Relaxed surfaces of Cu2Ni3 (C2/m)

Miller indices refer to the conventional cell with roughly a = 17.7 Å, b = 2.5 Å, c = 9.9 Å, beta = 98.0°. A slab's termination, or an adsorbate's site, needn't be the most stable one. Unless it was free, the lattice is the bulk crystal's, which may come from another functional.

A (100) slab (16 Cu and 24 Ni atoms, net moment 0.7 μB), relaxed in RPBE with the first 24 atoms held:
40
Lattice="2.5422 0 0 0 10.1723 0 0 0 30.309" pbc="T T F"
Ni 0 2.551 10.577
Ni 0 5.101 10.603
Ni 0 7.618 10.619
Ni 0 10.153 10.601
Cu 1.271 1.259 12.394
Cu 1.271 3.824 12.399
Ni 1.271 6.372 12.363
Ni 1.271 8.879 12.36
Cu 0 2.539 14.235
Cu 0 5.12 14.238
Cu 0 7.625 14.235
Cu 0 10.131 14.232
Cu 1.271 1.255 16.071
Cu 1.271 3.82 16.076
Ni 1.271 6.372 16.11
Ni 1.271 8.879 16.106
Ni 0 2.528 17.893
Ni 0 5.098 17.868
Ni 0 7.632 17.851
Ni 0 10.15 17.867
Ni 1.271 1.25 19.603
Ni 1.271 3.821 19.578
Ni 1.271 6.37 19.604
Ni 1.271 8.888 19.62
Cu 0 2.553 7.075
Cu 0 10.155 7.071
Ni 0 5.114 7.18
Ni 0 7.598 7.177
Ni 1.271 8.893 8.849
Ni 1.271 1.262 8.861
Ni 1.271 3.818 8.85
Ni 1.271 6.362 8.861
Cu 0 2.542 21.407
Cu 0 5.08 21.413
Ni 0 7.631 21.372
Ni 0 10.16 21.369
Cu 1.271 1.246 23.182
Cu 1.271 3.809 23.243
Cu 1.271 6.375 23.187
Cu 1.271 8.897 23.153

A (100) slab with H added as an adsorbate (32 Cu, 1 H and 48 Ni atoms, net moment 0.9 μB), relaxed in RPBE with the first 64 atoms held:
81
Lattice="5.0845 0 0 0 10.1723 0 0 0 30.309" pbc="T T F"
Cu 1.271 3.809 5.816
Cu 3.813 3.809 5.816
Cu 1.271 1.246 5.877
Cu 3.813 1.246 5.877
Cu 1.271 6.375 5.872
Cu 3.813 6.375 5.872
Cu 1.271 8.897 5.906
Cu 3.813 8.897 5.906
Cu 0 5.08 7.646
Cu 2.542 5.08 7.646
Cu 0 2.542 7.652
Cu 2.542 2.542 7.652
Ni 0 7.631 7.687
Ni 2.542 7.631 7.687
Ni 0 10.16 7.69
Ni 2.542 10.16 7.69
Ni 1.271 8.888 9.439
Ni 3.813 8.888 9.439
Ni 1.271 1.25 9.457
Ni 3.813 1.25 9.457
Ni 1.271 3.821 9.481
Ni 3.813 3.821 9.481
Ni 1.271 6.37 9.455
Ni 3.813 6.37 9.455
Ni 0 2.528 11.166
Ni 2.542 2.528 11.166
Ni 0 5.098 11.191
Ni 2.542 5.098 11.191
Ni 0 7.632 11.208
Ni 2.542 7.632 11.208
Ni 0 10.15 11.192
Ni 2.542 10.15 11.192
Ni 1.271 6.372 12.949
Ni 3.813 6.372 12.949
Cu 1.271 1.255 12.988
Cu 3.813 1.255 12.988
Cu 1.271 3.82 12.983
Cu 3.813 3.82 12.983
Ni 1.271 8.879 12.953
Ni 3.813 8.879 12.953
Cu 0 2.539 14.824
Cu 2.542 2.539 14.824
Cu 0 5.12 14.821
Cu 2.542 5.12 14.821
Cu 0 7.625 14.824
Cu 2.542 7.625 14.824
Cu 0 10.131 14.827
Cu 2.542 10.131 14.827
Cu 1.271 1.259 16.665
Cu 3.813 1.259 16.665
Cu 1.271 3.824 16.66
Cu 3.813 3.824 16.66
Ni 1.271 6.372 16.696
Ni 3.813 6.372 16.696
Ni 1.271 8.879 16.699
Ni 3.813 8.879 16.699
Ni 0 7.618 18.44
Ni 2.542 7.618 18.44
Ni 0 2.551 18.482
Ni 2.542 2.551 18.482
Ni 0 5.101 18.456
Ni 2.542 5.101 18.456
Ni 0 10.153 18.458
Ni 2.542 10.153 18.458
Ni 1.271 1.262 20.198
Ni 3.813 1.262 20.197
Ni 1.271 3.814 20.201
Ni 3.813 3.833 20.222
Ni 1.271 6.363 20.164
Ni 3.813 6.363 20.191
Ni 1.271 8.898 20.202
Ni 3.813 8.878 20.224
Ni 0.012 5.124 21.899
Ni 2.531 5.124 21.899
Ni 0.012 7.588 21.902
Ni 2.53 7.588 21.902
Cu 0 2.556 21.981
Cu 2.542 2.556 21.981
Cu 0 10.152 21.986
Cu 2.542 10.152 21.986
H 1.271 6.348 22.502

A (100) slab with H added as an adsorbate (32 Cu, 1 H and 48 Ni atoms, net moment 0.9 μB), relaxed in RPBE with the first 64 atoms held:
81
Lattice="5.0845 0 0 0 10.1723 0 0 0 30.309" pbc="T T F"
Cu 1.271 3.809 5.816
Cu 3.813 3.809 5.816
Cu 1.271 1.246 5.877
Cu 3.813 1.246 5.877
Cu 1.271 6.375 5.872
Cu 3.813 6.375 5.872
Cu 1.271 8.897 5.906
Cu 3.813 8.897 5.906
Cu 0 5.08 7.646
Cu 2.542 5.08 7.646
Cu 0 2.542 7.652
Cu 2.542 2.542 7.652
Ni 0 7.631 7.687
Ni 2.542 7.631 7.687
Ni 0 10.16 7.69
Ni 2.542 10.16 7.69
Ni 1.271 8.888 9.439
Ni 3.813 8.888 9.439
Ni 1.271 1.25 9.457
Ni 3.813 1.25 9.457
Ni 1.271 3.821 9.481
Ni 3.813 3.821 9.481
Ni 1.271 6.37 9.455
Ni 3.813 6.37 9.455
Ni 0 2.528 11.166
Ni 2.542 2.528 11.166
Ni 0 5.098 11.191
Ni 2.542 5.098 11.191
Ni 0 7.632 11.208
Ni 2.542 7.632 11.208
Ni 0 10.15 11.192
Ni 2.542 10.15 11.192
Ni 1.271 6.372 12.949
Ni 3.813 6.372 12.949
Cu 1.271 1.255 12.988
Cu 3.813 1.255 12.988
Cu 1.271 3.82 12.983
Cu 3.813 3.82 12.983
Ni 1.271 8.879 12.953
Ni 3.813 8.879 12.953
Cu 0 2.539 14.824
Cu 2.542 2.539 14.824
Cu 0 5.12 14.821
Cu 2.542 5.12 14.821
Cu 0 7.625 14.824
Cu 2.542 7.625 14.824
Cu 0 10.131 14.827
Cu 2.542 10.131 14.827
Cu 1.271 1.259 16.665
Cu 3.813 1.259 16.665
Cu 1.271 3.824 16.66
Cu 3.813 3.824 16.66
Ni 1.271 6.372 16.696
Ni 3.813 6.372 16.696
Ni 1.271 8.879 16.699
Ni 3.813 8.879 16.699
Ni 0 7.618 18.44
Ni 2.542 7.618 18.44
Ni 0 2.551 18.482
Ni 2.542 2.551 18.482
Ni 0 5.101 18.456
Ni 2.542 5.101 18.456
Ni 0 10.153 18.458
Ni 2.542 10.153 18.458
Ni 1.271 1.262 20.194
Ni 3.813 1.258 20.194
Ni 1.271 3.816 20.203
Ni 3.813 3.826 20.207
Ni 1.271 6.36 20.189
Ni 3.813 6.378 20.208
Ni 1.271 8.893 20.196
Ni 3.813 8.88 20.212
Ni 2.546 5.106 21.871
Ni 5.081 5.106 21.871
Ni 0.023 7.602 21.923
Ni 2.519 7.602 21.923
Cu 0 2.551 21.977
Cu 2.542 2.551 21.977
Cu 2.546 10.16 21.982
Cu 5.081 10.16 21.982
H 1.271 7.539 22.978

A (100) slab with H added as an adsorbate (32 Cu, 1 H and 48 Ni atoms, net moment 1 μB), relaxed in RPBE with the first 64 atoms held:
81
Lattice="5.0845 0 0 0 10.1723 0 0 0 30.309" pbc="T T F"
Cu 1.271 3.809 5.816
Cu 3.813 3.809 5.816
Cu 1.271 1.246 5.877
Cu 3.813 1.246 5.877
Cu 1.271 6.375 5.872
Cu 3.813 6.375 5.872
Cu 1.271 8.897 5.906
Cu 3.813 8.897 5.906
Cu 0 5.08 7.646
Cu 2.542 5.08 7.646
Cu 0 2.542 7.652
Cu 2.542 2.542 7.652
Ni 0 7.631 7.687
Ni 2.542 7.631 7.687
Ni 0 10.16 7.69
Ni 2.542 10.16 7.69
Ni 1.271 8.888 9.439
Ni 3.813 8.888 9.439
Ni 1.271 1.25 9.457
Ni 3.813 1.25 9.457
Ni 1.271 3.821 9.481
Ni 3.813 3.821 9.481
Ni 1.271 6.37 9.455
Ni 3.813 6.37 9.455
Ni 0 2.528 11.166
Ni 2.542 2.528 11.166
Ni 0 5.098 11.191
Ni 2.542 5.098 11.191
Ni 0 7.632 11.208
Ni 2.542 7.632 11.208
Ni 0 10.15 11.192
Ni 2.542 10.15 11.192
Ni 1.271 6.372 12.949
Ni 3.813 6.372 12.949
Cu 1.271 1.255 12.988
Cu 3.813 1.255 12.988
Cu 1.271 3.82 12.983
Cu 3.813 3.82 12.983
Ni 1.271 8.879 12.953
Ni 3.813 8.879 12.953
Cu 0 2.539 14.824
Cu 2.542 2.539 14.824
Cu 0 5.12 14.821
Cu 2.542 5.12 14.821
Cu 0 7.625 14.824
Cu 2.542 7.625 14.824
Cu 0 10.131 14.827
Cu 2.542 10.131 14.827
Cu 1.271 1.259 16.665
Cu 3.813 1.259 16.665
Cu 1.271 3.824 16.66
Cu 3.813 3.824 16.66
Ni 1.271 6.372 16.696
Ni 3.813 6.372 16.696
Ni 1.271 8.879 16.699
Ni 3.813 8.879 16.699
Ni 0 7.618 18.44
Ni 2.542 7.618 18.44
Ni 0 2.551 18.482
Ni 2.542 2.551 18.482
Ni 0 5.101 18.456
Ni 2.542 5.101 18.456
Ni 0 10.153 18.458
Ni 2.542 10.153 18.458
Ni 1.263 1.255 20.201
Ni 3.821 1.255 20.201
Ni 1.269 3.823 20.206
Ni 3.815 3.823 20.206
Ni 1.268 6.373 20.205
Ni 3.817 6.373 20.205
Ni 1.274 8.891 20.192
Ni 3.811 8.891 20.192
Ni 0 5.118 21.875
Ni 2.542 5.113 21.871
Ni 0 7.638 21.931
Ni 2.542 7.598 21.884
Cu 2.542 -0.001 21.974
Cu 0 2.545 21.977
Cu 2.542 2.557 21.976
Cu 0 10.135 22.041
H 0 8.764 23.05

A (100) slab with OH added as an adsorbate (32 Cu, 1 H, 48 Ni and 1 O atoms, net moment 1.4 μB), relaxed in RPBE with the first 64 atoms held:
82
Lattice="5.0845 0 0 0 10.1723 0 0 0 30.309" pbc="T T F"
Cu 1.271 3.809 5.816
Cu 3.813 3.809 5.816
Cu 1.271 1.246 5.877
Cu 3.813 1.246 5.877
Cu 1.271 6.375 5.872
Cu 3.813 6.375 5.872
Cu 1.271 8.897 5.906
Cu 3.813 8.897 5.906
Cu 0 5.08 7.646
Cu 2.542 5.08 7.646
Cu 0 2.542 7.652
Cu 2.542 2.542 7.652
Ni 0 7.631 7.687
Ni 2.542 7.631 7.687
Ni 0 10.16 7.69
Ni 2.542 10.16 7.69
Ni 1.271 8.888 9.439
Ni 3.813 8.888 9.439
Ni 1.271 1.25 9.457
Ni 3.813 1.25 9.457
Ni 1.271 3.821 9.481
Ni 3.813 3.821 9.481
Ni 1.271 6.37 9.455
Ni 3.813 6.37 9.455
Ni 0 2.528 11.166
Ni 2.542 2.528 11.166
Ni 0 5.098 11.191
Ni 2.542 5.098 11.191
Ni 0 7.632 11.208
Ni 2.542 7.632 11.208
Ni 0 10.15 11.192
Ni 2.542 10.15 11.192
Ni 1.271 6.372 12.949
Ni 3.813 6.372 12.949
Cu 1.271 1.255 12.988
Cu 3.813 1.255 12.988
Cu 1.271 3.82 12.983
Cu 3.813 3.82 12.983
Ni 1.271 8.879 12.953
Ni 3.813 8.879 12.953
Cu 0 2.539 14.824
Cu 2.542 2.539 14.824
Cu 0 5.12 14.821
Cu 2.542 5.12 14.821
Cu 0 7.625 14.824
Cu 2.542 7.625 14.824
Cu 0 10.131 14.827
Cu 2.542 10.131 14.827
Cu 1.271 1.259 16.665
Cu 3.813 1.259 16.665
Cu 1.271 3.824 16.66
Cu 3.813 3.824 16.66
Ni 1.271 6.372 16.696
Ni 3.813 6.372 16.696
Ni 1.271 8.879 16.699
Ni 3.813 8.879 16.699
Ni 0 7.618 18.44
Ni 2.542 7.618 18.44
Ni 0 2.551 18.482
Ni 2.542 2.551 18.482
Ni 0 5.101 18.456
Ni 2.542 5.101 18.456
Ni 0 10.153 18.458
Ni 2.542 10.153 18.458
Ni 1.27 1.262 20.19
Ni 3.814 1.262 20.189
Ni 1.253 3.827 20.208
Ni 3.83 3.825 20.205
Ni 1.262 6.363 20.194
Ni 3.826 6.363 20.196
Ni 1.252 8.884 20.209
Ni 3.831 8.887 20.206
Ni 2.548 5.092 21.827
Ni 2.548 7.621 21.83
Cu 2.542 2.549 21.968
Cu 5.084 2.546 21.975
Ni 5.078 5.093 21.994
Ni 5.077 7.615 21.998
Cu 2.542 10.159 21.973
Cu 5.083 10.16 21.981
O 0.101 6.352 23.49
H 4.359 6.351 24.005

A (100) slab with OH added as an adsorbate (32 Cu, 1 H, 48 Ni and 1 O atoms, net moment 1.4 μB), relaxed in RPBE with the first 64 atoms held:
82
Lattice="5.0845 0 0 0 10.1723 0 0 0 30.309" pbc="T T F"
Cu 1.271 3.809 5.816
Cu 3.813 3.809 5.816
Cu 1.271 1.246 5.877
Cu 3.813 1.246 5.877
Cu 1.271 6.375 5.872
Cu 3.813 6.375 5.872
Cu 1.271 8.897 5.906
Cu 3.813 8.897 5.906
Cu 0 5.08 7.646
Cu 2.542 5.08 7.646
Cu 0 2.542 7.652
Cu 2.542 2.542 7.652
Ni 0 7.631 7.687
Ni 2.542 7.631 7.687
Ni 0 10.16 7.69
Ni 2.542 10.16 7.69
Ni 1.271 8.888 9.439
Ni 3.813 8.888 9.439
Ni 1.271 1.25 9.457
Ni 3.813 1.25 9.457
Ni 1.271 3.821 9.481
Ni 3.813 3.821 9.481
Ni 1.271 6.37 9.455
Ni 3.813 6.37 9.455
Ni 0 2.528 11.166
Ni 2.542 2.528 11.166
Ni 0 5.098 11.191
Ni 2.542 5.098 11.191
Ni 0 7.632 11.208
Ni 2.542 7.632 11.208
Ni 0 10.15 11.192
Ni 2.542 10.15 11.192
Ni 1.271 6.372 12.949
Ni 3.813 6.372 12.949
Cu 1.271 1.255 12.988
Cu 3.813 1.255 12.988
Cu 1.271 3.82 12.983
Cu 3.813 3.82 12.983
Ni 1.271 8.879 12.953
Ni 3.813 8.879 12.953
Cu 0 2.539 14.824
Cu 2.542 2.539 14.824
Cu 0 5.12 14.821
Cu 2.542 5.12 14.821
Cu 0 7.625 14.824
Cu 2.542 7.625 14.824
Cu 0 10.131 14.827
Cu 2.542 10.131 14.827
Cu 1.271 1.259 16.665
Cu 3.813 1.259 16.665
Cu 1.271 3.824 16.66
Cu 3.813 3.824 16.66
Ni 1.271 6.372 16.696
Ni 3.813 6.372 16.696
Ni 1.271 8.879 16.699
Ni 3.813 8.879 16.699
Ni 0 7.618 18.44
Ni 2.542 7.618 18.44
Ni 0 2.551 18.482
Ni 2.542 2.551 18.482
Ni 0 5.101 18.456
Ni 2.542 5.101 18.456
Ni 0 10.153 18.458
Ni 2.542 10.153 18.458
Ni 1.271 6.363 20.144
Ni 1.271 1.262 20.188
Ni 3.813 1.262 20.187
Ni 1.271 3.816 20.196
Ni 3.813 3.845 20.241
Ni 3.813 6.363 20.196
Ni 1.271 8.896 20.197
Ni 3.813 8.868 20.243
Ni 2.549 5.094 21.911
Ni 5.078 5.094 21.911
Ni 2.549 7.618 21.913
Ni 5.078 7.618 21.913
Cu 0.002 2.543 21.976
Cu 2.54 2.543 21.976
Cu 0.003 10.166 21.982
Cu 2.54 10.166 21.982
O 1.271 6.343 23.092
H 1.271 6.335 24.066

A (100) slab with OH added as an adsorbate (32 Cu, 1 H, 48 Ni and 1 O atoms, net moment 1.5 μB), relaxed in RPBE with the first 64 atoms held:
82
Lattice="5.0845 0 0 0 10.1723 0 0 0 30.309" pbc="T T F"
Cu 1.271 3.809 5.816
Cu 3.813 3.809 5.816
Cu 1.271 1.246 5.877
Cu 3.813 1.246 5.877
Cu 1.271 6.375 5.872
Cu 3.813 6.375 5.872
Cu 1.271 8.897 5.906
Cu 3.813 8.897 5.906
Cu 0 5.08 7.646
Cu 2.542 5.08 7.646
Cu 0 2.542 7.652
Cu 2.542 2.542 7.652
Ni 0 7.631 7.687
Ni 2.542 7.631 7.687
Ni 0 10.16 7.69
Ni 2.542 10.16 7.69
Ni 1.271 8.888 9.439
Ni 3.813 8.888 9.439
Ni 1.271 1.25 9.457
Ni 3.813 1.25 9.457
Ni 1.271 3.821 9.481
Ni 3.813 3.821 9.481
Ni 1.271 6.37 9.455
Ni 3.813 6.37 9.455
Ni 0 2.528 11.166
Ni 2.542 2.528 11.166
Ni 0 5.098 11.191
Ni 2.542 5.098 11.191
Ni 0 7.632 11.208
Ni 2.542 7.632 11.208
Ni 0 10.15 11.192
Ni 2.542 10.15 11.192
Ni 1.271 6.372 12.949
Ni 3.813 6.372 12.949
Cu 1.271 1.255 12.988
Cu 3.813 1.255 12.988
Cu 1.271 3.82 12.983
Cu 3.813 3.82 12.983
Ni 1.271 8.879 12.953
Ni 3.813 8.879 12.953
Cu 0 2.539 14.824
Cu 2.542 2.539 14.824
Cu 0 5.12 14.821
Cu 2.542 5.12 14.821
Cu 0 7.625 14.824
Cu 2.542 7.625 14.824
Cu 0 10.131 14.827
Cu 2.542 10.131 14.827
Cu 1.271 1.259 16.665
Cu 3.813 1.259 16.665
Cu 1.271 3.824 16.66
Cu 3.813 3.824 16.66
Ni 1.271 6.372 16.696
Ni 3.813 6.372 16.696
Ni 1.271 8.879 16.699
Ni 3.813 8.879 16.699
Ni 0 7.618 18.44
Ni 2.542 7.618 18.44
Ni 0 2.551 18.482
Ni 2.542 2.551 18.482
Ni 0 5.101 18.456
Ni 2.542 5.101 18.456
Ni 0 10.153 18.458
Ni 2.542 10.153 18.458
Ni 1.252 1.256 20.2
Ni 3.832 1.259 20.198
Ni 1.271 3.824 20.2
Ni 3.814 3.824 20.199
Ni 1.254 6.377 20.202
Ni 3.828 6.375 20.199
Ni 1.258 8.891 20.201
Ni 3.83 8.89 20.203
Ni 2.546 7.583 21.84
Cu 2.545 0.009 21.925
Ni 2.542 5.112 21.864
Ni 5.083 5.109 21.87
Cu 0 2.571 21.976
Cu 2.543 2.559 21.97
Ni 5.071 7.584 22.013
Cu 5.078 0.033 22.104
O 0.116 8.783 23.533
H 4.404 8.738 24.092
